Relaxed structures: Cs3Rb2AuBi2

In Cs3Rb2AuBi2, a fraction x of the Bi atoms was replaced by Sb. Every composition used one cell of 8 atoms with 2 of these sites, and the atoms and the lattice relaxed.

Cs3Rb2AuBi2 (R-3m), relaxed in PBEsol (VASP):
{"group": "R-3m", "cell": {"a": 6.344, "c": 30.011}, "sites": [["Au", "3b", 0, 0, 0.5], ["Bi", "6c", 0, 0, 0.4088], ["Cs", "3a", 0, 0, 0], ["Cs", "6c", 0, 0, 0.1377], ["Rb", "6c", 0, 0, 0.2835]]}

Cs3Rb2AuBi2 (R-3m), relaxed in BEEF-vdW (VASP):
{"group": "R-3m", "cell": {"a": 6.609, "c": 31.472}, "sites": [["Au", "3b", 0, 0, 0.5], ["Bi", "6c", 0, 0, 0.4096], ["Cs", "3a", 0, 0, 0], ["Cs", "6c", 0, 0, 0.137], ["Rb", "6c", 0, 0, 0.2823]]}

Cs3Rb2AuBi2 (R-3m), relaxed in LDA (SIESTA):
{"group": "R-3m", "cell": {"a": 6.15, "c": 29.384}, "sites": [["Au", "3b", 0, 0, 0.5], ["Bi", "6c", 0, 0, 0.4073], ["Cs", "3a", 0, 0, 0], ["Cs", "6c", 0, 0, 0.14], ["Rb", "6c", 0, 0, 0.2842]]}

Cs3Rb2AuBiSb (R3m), relaxed in PBEsol (VASP):
{"group": "R3m", "cell": {"a": 6.303, "c": 29.703}, "sites": [["Au", "3a", 0, 0, 0.5022], ["Bi", "3a", 0, 0, 0.4098], ["Cs", "3a", 0, 0, 0.1375], ["Cs", "3a", 0, 0, 0.8624], ["Cs", "3a", 0, 0, 0.999], ["Rb", "3a", 0, 0, 0.2827], ["Rb", "3a", 0, 0, 0.7152], ["Sb", "3a", 0, 0, 0.5911]]}

Cs3Rb2AuBiSb (R3m), relaxed in r2SCAN (VASP):
{"group": "R3m", "cell": {"a": 6.401, "c": 30.082}, "sites": [["Au", "3a", 0, 0, 0.5021], ["Bi", "3a", 0, 0, 0.4102], ["Cs", "3a", 0, 0, 0.1388], ["Cs", "3a", 0, 0, 0.8612], ["Cs", "3a", 0, 0, 0.9991], ["Rb", "3a", 0, 0, 0.2834], ["Rb", "3a", 0, 0, 0.7147], ["Sb", "3a", 0, 0, 0.5905]]}

Cs3Rb2AuBiSb (R3m), relaxed in BEEF-vdW (VASP):
{"group": "R3m", "cell": {"a": 6.554, "c": 31.058}, "sites": [["Au", "3a", 0, 0, 0.4973], ["Bi", "3a", 0, 0, 0.5893], ["Cs", "3a", 0, 0, 0.0011], ["Cs", "3a", 0, 0, 0.1371], ["Cs", "3a", 0, 0, 0.8633], ["Rb", "3a", 0, 0, 0.2839], ["Rb", "3a", 0, 0, 0.7188], ["Sb", "3a", 0, 0, 0.4093]]}

Cs3Rb2AuBiSb (R3m), relaxed in LDA (SIESTA):
{"group": "R3m", "cell": {"a": 6.114, "c": 29.095}, "sites": [["Au", "3a", 0, 0, 0.498], ["Bi", "3a", 0, 0, 0.5918], ["Cs", "3a", 0, 0, 0.0014], ["Cs", "3a", 0, 0, 0.1394], ["Cs", "3a", 0, 0, 0.8602], ["Rb", "3a", 0, 0, 0.2852], ["Rb", "3a", 0, 0, 0.7166], ["Sb", "3a", 0, 0, 0.4074]]}

Cs3Rb2AuSb2 (R-3m), relaxed in HSE06 (VASP):
{"group": "R-3m", "cell": {"a": 6.386, "c": 29.893}, "sites": [["Au", "3b", 0, 0, 0.5], ["Cs", "3a", 0, 0, 0], ["Cs", "6c", 0, 0, 0.1367], ["Rb", "6c", 0, 0, 0.2843], ["Sb", "6c", 0, 0, 0.4107]]}

Cs3Rb2AuSb2 (R-3m), relaxed in PBEsol (VASP):
{"group": "R-3m", "cell": {"a": 6.263, "c": 29.392}, "sites": [["Au", "3b", 0, 0, 0.5], ["Cs", "3a", 0, 0, 0], ["Cs", "6c", 0, 0, 0.1373], ["Rb", "6c", 0, 0, 0.284], ["Sb", "6c", 0, 0, 0.4098]]}

Cs3Rb2AuSb2 (R-3m), relaxed in BEEF-vdW (VASP):
{"group": "R-3m", "cell": {"a": 6.501, "c": 30.639}, "sites": [["Au", "3b", 0, 0, 0.5], ["Cs", "3a", 0, 0, 0], ["Cs", "6c", 0, 0, 0.1367], ["Rb", "6c", 0, 0, 0.2829], ["Sb", "6c", 0, 0, 0.4105]]}
